Relaxed point defects in Bi4GeSe7 (P-3m1)

Each is one defect in a periodic cell, named by the atoms that it adds and removes. Nearby atoms may have rearranged, and its site needn't be the most stable one. Unless it was free, the lattice is the bulk crystal's, which may come from another functional.

One interstitial Co atom (Bi28CoGe7Se49, charge +3, atomic moments summing to 3.5 μB), loosely relaxed in r2SCAN+rVV10:
85
Lattice="8.2271 7.1249 0 10.2839 -3.5624 0 2.0568 3.5624 -22.8264" pbc="T T T"
Ge 10.344 3.606 -22.816
Ge 10.33 10.659 -22.816
Ge 12.337 7.162 -22.738
Se 4.066 4.716 -21.277
Se 8.295 4.716 -21.288
Se 16.457 4.808 -21.265
Se 12.313 4.76 -21.212
Se 14.404 8.299 -21.228
Se 10.326 8.357 -21.204
Se 10.287 1.196 -21.149
Bi 6.197 5.944 -19.607
Bi 12.354 2.315 -19.282
Bi 8.282 2.423 -19.259
Bi 10.334 5.893 -19.27
Bi 14.452 5.992 -19.264
Bi 18.475 5.971 -19.272
Bi 4.075 2.389 -19.242
Se 14.549 3.481 -17.768
Se 8.101 7.026 -17.753
Se 12.32 -0.034 -17.667
Se 10.33 3.542 -17.681
Se 6.173 3.705 -17.719
Se 12.355 7.108 -17.69
Se 16.466 7.145 -17.676
Co 6.158 5.922 -16.353
Se 6.178 1.148 -15
Se 10.277 1.179 -14.973
Se 16.458 4.606 -14.957
Se 12.314 4.754 -14.999
Se 10.294 8.32 -15.006
Se 14.5 1.259 -14.939
Se 8.096 4.794 -14.923
Bi 4.147 2.329 -13.43
Bi 8.193 2.301 -13.39
Bi 12.296 2.397 -13.394
Bi 14.359 5.881 -13.419
Bi 18.549 5.91 -13.405
Bi 10.272 5.959 -13.419
Bi 6.16 5.915 -13.096
Se 8.223 -0.024 -11.483
Se 12.327 -0.041 -11.5
Se 10.293 3.542 -11.489
Se 12.336 7.1 -11.545
Se 6.155 3.487 -11.424
Se 14.35 3.564 -11.409
Se 8.264 7.119 -11.415
Bi 6.187 1.133 -9.462
Bi 14.385 1.144 -9.479
Bi 2.061 1.173 -9.473
Bi 10.283 1.151 -9.55
Bi 8.231 4.713 -9.483
Bi 12.317 4.712 -9.474
Bi 16.448 4.717 -9.477
Se 10.29 -1.216 -7.938
Se 4.125 2.33 -7.909
Se 8.236 2.317 -7.936
Se 12.322 2.335 -7.94
Se 6.163 5.881 -7.93
Se 10.261 5.905 -7.916
Se 14.391 5.873 -7.909
Se 4.11 0.031 -5.067
Se 8.225 0.034 -5.071
Se 12.339 0.052 -5.068
Se 6.165 3.606 -5.059
Se 10.279 3.608 -5.07
Se 14.397 3.622 -5.06
Se 8.203 7.171 -5.064
Bi 2.047 1.218 -3.524
Bi 6.167 1.217 -3.512
Bi 10.273 1.216 -3.529
Bi 14.389 1.217 -3.49
Bi 8.219 4.772 -3.509
Bi 12.34 4.78 -3.514
Bi 16.451 4.78 -3.502
Se 6.151 -1.158 -1.497
Se 10.31 -1.156 -1.52
Se 4.119 2.42 -1.502
Se 8.213 2.388 -1.5
Se 12.358 2.406 -1.503
Se 16.461 2.398 -1.512
Se 10.265 5.988 -1.486
Ge 4.123 -0.025 -0.005
Ge 12.331 0.016 -0.027
Ge 6.184 3.595 -0.044
Ge 14.339 3.591 -0.032

One interstitial Co atom (Bi28CoGe7Se49, charge +1, atomic moments summing to 2 μB), relaxed in r2SCAN+rVV10:
85
Lattice="8.2271 7.1249 0 10.2839 -3.5624 0 2.0568 3.5624 -22.8264" pbc="T T T"
Ge 2.114 3.546 -22.794
Ge 10.302 3.604 -22.782
Ge 16.412 7.128 -22.802
Ge 12.335 7.145 -22.739
Se 8.264 4.733 -21.25
Se 10.279 1.194 -21.172
Se 4.075 4.723 -21.247
Se 12.309 4.76 -21.21
Se 16.45 4.787 -21.247
Se 10.31 8.33 -21.213
Se 14.394 8.293 -21.216
Bi 6.182 5.937 -19.427
Bi 12.357 2.332 -19.267
Bi 4.093 2.386 -19.252
Bi 8.266 2.406 -19.267
Bi 10.303 5.909 -19.256
Bi 18.481 5.949 -19.273
Bi 14.431 5.957 -19.256
Se 12.325 -0.029 -17.68
Se 10.303 3.535 -17.679
Se 14.474 3.506 -17.697
Se 6.168 3.634 -17.687
Se 8.151 7.064 -17.695
Se 12.347 7.106 -17.691
Se 16.459 7.127 -17.682
Co 6.167 5.915 -16.347
Se 6.173 1.158 -14.999
Se 10.28 1.185 -14.979
Se 16.461 4.666 -14.988
Se 4.182 4.792 -14.991
Se 8.151 4.78 -14.985
Se 12.318 4.76 -15.005
Se 10.302 8.327 -15.007
Bi 8.197 2.334 -13.409
Bi 4.143 2.351 -13.425
Bi 12.332 2.389 -13.416
Bi 14.372 5.89 -13.421
Bi 18.538 5.905 -13.414
Bi 10.269 5.956 -13.426
Bi 6.164 5.923 -13.256
Se 8.221 -0.021 -11.487
Se 12.338 -0.03 -11.491
Se 10.294 3.542 -11.492
Se 12.339 7.103 -11.524
Se 6.165 3.514 -11.441
Se 14.37 3.553 -11.439
Se 8.251 7.114 -11.442
Bi 10.287 1.154 -9.557
Bi 6.182 1.148 -9.5
Bi 2.057 1.165 -9.506
Bi 14.395 1.154 -9.504
Bi 8.23 4.72 -9.511
Bi 12.336 4.718 -9.504
Bi 16.452 4.716 -9.509
Se 10.285 -1.222 -7.963
Se 8.235 2.324 -7.963
Se 12.328 2.332 -7.961
Se 6.17 5.888 -7.951
Se 4.122 2.335 -7.937
Se 10.27 5.901 -7.941
Se 14.4 5.88 -7.936
Se 4.112 0.042 -5.053
Se 8.222 0.041 -5.051
Se 12.333 0.046 -5.052
Se 10.281 3.601 -5.053
Se 14.402 3.61 -5.05
Se 8.216 7.174 -5.053
Se 6.172 3.604 -5.05
Bi 2.042 1.223 -3.492
Bi 6.165 1.213 -3.485
Bi 10.277 1.212 -3.495
Bi 14.399 1.218 -3.48
Bi 8.218 4.775 -3.492
Bi 12.341 4.781 -3.5
Bi 16.453 4.778 -3.489
Se 6.158 -1.16 -1.511
Se 10.303 -1.155 -1.513
Se 4.116 2.411 -1.498
Se 8.219 2.404 -1.509
Se 12.349 2.391 -1.504
Se 16.453 2.387 -1.521
Se 10.289 5.969 -1.501
Ge 4.132 -0.017 0.001
Ge 12.327 0.024 -0.008
Ge 6.184 3.598 -0.014

One interstitial Co atom (Bi28CoGe7Se49, charge -1), loosely relaxed in r2SCAN+rVV10:
85
Lattice="8.2271 7.1249 0 10.2839 -3.5624 0 2.0568 3.5624 -22.8264" pbc="T T T"
Ge 14.577 3.41 -22.807
Ge 8.104 6.999 -22.776
Ge 12.28 7.048 -22.793
Co 6.085 5.297 -22.22
Se 10.298 1.203 -21.273
Se 16.47 4.783 -21.267
Se 4.045 4.703 -21.189
Se 8.219 4.753 -21.209
Se 12.293 4.791 -21.219
Se 10.315 8.327 -21.228
Se 14.393 8.268 -21.24
Bi 4.121 2.347 -19.314
Bi 8.215 2.342 -19.293
Bi 12.323 2.399 -19.267
Bi 6.199 5.901 -19.271
Bi 10.3 5.945 -19.283
Bi 14.389 5.919 -19.258
Bi 18.533 5.933 -19.272
Se 12.355 -0.001 -17.725
Se 6.194 3.528 -17.713
Se 10.253 3.544 -17.71
Se 14.36 3.555 -17.697
Se 12.333 7.084 -17.694
Se 16.462 7.09 -17.689
Se 8.248 7.178 -17.688
Se 6.162 1.234 -14.936
Se 10.281 1.233 -14.932
Se 14.394 1.235 -14.937
Se 8.222 4.805 -14.936
Se 12.327 4.793 -14.929
Se 16.445 4.795 -14.937
Se 10.287 8.362 -14.93
Bi 4.107 2.408 -13.359
Bi 8.217 2.41 -13.366
Bi 12.336 2.406 -13.358
Bi 6.161 5.972 -13.36
Bi 10.275 5.97 -13.357
Bi 14.389 5.965 -13.363
Bi 18.502 5.965 -13.362
Se 8.22 0.027 -11.418
Se 12.332 0.023 -11.414
Se 6.169 3.591 -11.411
Se 10.276 3.589 -11.41
Se 14.391 3.591 -11.414
Se 8.219 7.153 -11.41
Se 12.336 7.152 -11.413
Bi 2.052 1.207 -9.467
Bi 6.166 1.21 -9.466
Bi 10.279 1.205 -9.465
Bi 14.394 1.206 -9.47
Bi 8.222 4.773 -9.465
Bi 12.339 4.769 -9.463
Bi 16.45 4.767 -9.466
Se 10.277 -1.185 -7.893
Se 4.107 2.385 -7.895
Se 8.223 2.385 -7.895
Se 12.334 2.377 -7.894
Se 6.157 5.944 -7.89
Se 10.281 5.942 -7.892
Se 14.395 5.946 -7.89
Se 12.334 0.041 -5.105
Se 4.127 0.074 -5.127
Se 8.265 0.072 -5.125
Se 6.159 3.625 -5.109
Se 10.291 3.606 -5.098
Se 14.372 3.63 -5.109
Se 8.244 7.141 -5.128
Bi 2.059 1.191 -3.572
Bi 6.204 1.198 -3.571
Bi 10.291 1.204 -3.499
Bi 14.389 1.265 -3.524
Bi 8.227 4.746 -3.533
Bi 12.348 4.746 -3.51
Bi 16.477 4.758 -3.5
Se 6.247 -1.16 -1.598
Se 10.286 -1.19 -1.566
Se 4.137 2.437 -1.646
Se 8.239 2.377 -1.567
Se 16.427 2.45 -1.597
Se 12.362 2.475 -1.596
Se 10.21 5.956 -1.568
Ge 4.101 -0.372 -0.123
Ge 8.309 -0.04 -0.02
Ge 14.451 3.529 -0.017
Ge 8.232 7.095 -0.012

One interstitial Co atom (Bi28CoGe7Se49, atomic moments summing to 1.2 μB), loosely relaxed in r2SCAN+rVV10:
85
Lattice="8.2271 7.1249 0 10.2839 -3.5624 0 2.0568 3.5624 -22.8264" pbc="T T T"
Ge 12.28 7.036 -22.805
Ge 8.218 7.087 -22.818
Co 6.09 5.233 -22.056
Se 10.299 1.199 -21.28
Se 16.473 4.685 -21.281
Se 10.305 8.326 -21.268
Se 14.38 8.263 -21.273
Se 3.935 4.739 -21.211
Se 8.317 4.792 -21.233
Se 12.32 4.781 -21.235
Bi 8.222 2.34 -19.306
Bi 4.133 2.359 -19.3
Bi 12.284 2.403 -19.262
Bi 14.41 5.901 -19.269
Bi 18.539 5.929 -19.303
Bi 10.307 5.954 -19.284
Bi 6.195 5.927 -19.138
Se 12.34 -0.01 -17.741
Se 6.187 3.502 -17.703
Se 10.221 3.568 -17.709
Se 14.353 3.564 -17.684
Se 12.371 7.104 -17.714
Se 16.484 7.107 -17.722
Se 8.266 7.175 -17.68
Se 6.17 1.236 -14.927
Se 10.281 1.241 -14.936
Se 14.395 1.238 -14.936
Se 8.218 4.81 -14.931
Se 12.328 4.803 -14.93
Se 16.446 4.803 -14.935
Se 10.29 8.37 -14.929
Bi 4.11 2.413 -13.351
Bi 8.221 2.415 -13.356
Bi 12.334 2.413 -13.355
Bi 6.159 5.978 -13.353
Bi 14.389 5.973 -13.351
Bi 18.502 5.977 -13.359
Bi 10.275 5.977 -13.349
Se 8.221 0.031 -11.416
Se 12.335 0.031 -11.413
Se 6.17 3.598 -11.409
Se 10.28 3.596 -11.41
Se 14.389 3.595 -11.41
Se 8.22 7.161 -11.409
Se 12.335 7.159 -11.409
Bi 2.052 1.214 -9.464
Bi 6.168 1.215 -9.465
Bi 10.277 1.214 -9.467
Bi 14.394 1.211 -9.466
Bi 8.224 4.779 -9.465
Bi 12.337 4.776 -9.463
Bi 16.45 4.775 -9.464
Se 10.276 -1.176 -7.887
Se 4.109 2.388 -7.889
Se 8.222 2.39 -7.889
Se 12.331 2.383 -7.89
Se 6.162 5.947 -7.885
Se 10.28 5.952 -7.886
Se 14.393 5.953 -7.887
Se 12.319 0.033 -5.114
Se 4.132 0.055 -5.117
Se 8.236 0.061 -5.113
Se 6.161 3.601 -5.107
Se 10.286 3.605 -5.099
Se 14.375 3.62 -5.119
Se 8.254 7.148 -5.112
Bi 2.063 1.198 -3.564
Bi 6.189 1.195 -3.562
Bi 10.293 1.19 -3.523
Bi 14.378 1.251 -3.548
Bi 8.224 4.73 -3.547
Bi 12.339 4.749 -3.545
Bi 16.478 4.754 -3.533
Se 6.238 -1.199 -1.567
Se 10.295 -1.188 -1.585
Se 8.242 2.386 -1.573
Se 12.363 2.446 -1.593
Se 16.41 2.431 -1.602
Se 4.129 2.46 -1.6
Se 10.227 5.947 -1.561
Ge 4.101 -0.47 -0.137
Ge 14.44 3.489 -0.058
Ge 8.302 -0.065 -0.023
Ge 12.461 -0.079 -0.006
Ge 8.214 7.098 -0.034

One interstitial Co atom (Bi28CoGe7Se49, charge +2, atomic moments summing to 2.8 μB), loosely relaxed in r2SCAN+rVV10:
85
Lattice="8.2271 7.1249 0 10.2839 -3.5624 0 2.0568 3.5624 -22.8264" pbc="T T T"
Ge 2.112 3.549 -22.82
Ge 10.331 3.623 -22.801
Ge 12.334 7.171 -22.741
Se 4.062 4.728 -21.263
Se 8.28 4.734 -21.27
Se 16.451 4.814 -21.259
Se 12.308 4.774 -21.204
Se 10.317 8.347 -21.203
Se 14.39 8.309 -21.214
Se 10.279 1.211 -21.148
Bi 6.187 5.967 -19.584
Bi 12.347 2.329 -19.283
Bi 4.069 2.397 -19.255
Bi 8.274 2.433 -19.263
Bi 10.33 5.899 -19.275
Bi 14.445 5.993 -19.263
Bi 18.466 5.977 -19.274
Se 12.313 -0.018 -17.677
Se 10.31 3.545 -17.678
Se 14.519 3.494 -17.741
Se 6.162 3.7 -17.704
Se 8.112 7.042 -17.74
Se 12.347 7.117 -17.696
Se 16.459 7.15 -17.674
Co 6.173 5.935 -16.361
Se 6.175 1.163 -14.998
Se 10.276 1.197 -14.966
Se 12.311 4.769 -14.992
Se 10.301 8.34 -14.994
Se 14.496 1.277 -14.931
Se 16.466 4.624 -14.947
Se 8.11 4.818 -14.925
Bi 4.15 2.347 -13.414
Bi 8.195 2.315 -13.387
Bi 12.299 2.409 -13.387
Bi 14.362 5.898 -13.411
Bi 18.551 5.931 -13.394
Bi 10.284 5.976 -13.403
Bi 6.159 5.918 -13.102
Se 8.214 -0.011 -11.471
Se 12.335 -0.027 -11.481
Se 10.29 3.555 -11.479
Se 12.341 7.117 -11.524
Se 6.163 3.505 -11.412
Se 14.351 3.571 -11.402
Se 8.262 7.136 -11.406
Bi 10.279 1.162 -9.551
Bi 6.186 1.147 -9.457
Bi 2.062 1.184 -9.467
Bi 14.385 1.153 -9.468
Bi 8.23 4.725 -9.471
Bi 12.32 4.727 -9.468
Bi 16.45 4.735 -9.472
Se 10.289 -1.204 -7.939
Se 4.124 2.341 -7.903
Se 8.237 2.326 -7.933
Se 12.317 2.344 -7.939
Se 6.165 5.896 -7.927
Se 10.265 5.917 -7.911
Se 14.39 5.888 -7.906
Se 4.111 0.057 -5.056
Se 8.222 0.056 -5.06
Se 12.335 0.059 -5.055
Se 6.176 3.61 -5.057
Se 10.285 3.612 -5.063
Se 14.406 3.623 -5.059
Se 8.219 7.186 -5.062
Bi 2.048 1.235 -3.505
Bi 6.169 1.231 -3.499
Bi 10.278 1.226 -3.512
Bi 14.401 1.229 -3.489
Bi 8.225 4.788 -3.507
Bi 12.347 4.792 -3.513
Bi 16.456 4.791 -3.509
Se 6.158 -1.157 -1.51
Se 10.303 -1.144 -1.512
Se 4.119 2.43 -1.504
Se 8.221 2.417 -1.513
Se 12.354 2.407 -1.51
Se 16.454 2.403 -1.524
Se 10.288 5.977 -1.503
Ge 4.14 -0.022 -0.01
Ge 12.334 0.027 -0.034
Ge 6.201 3.614 -0.04
Ge 14.336 3.596 -0.02
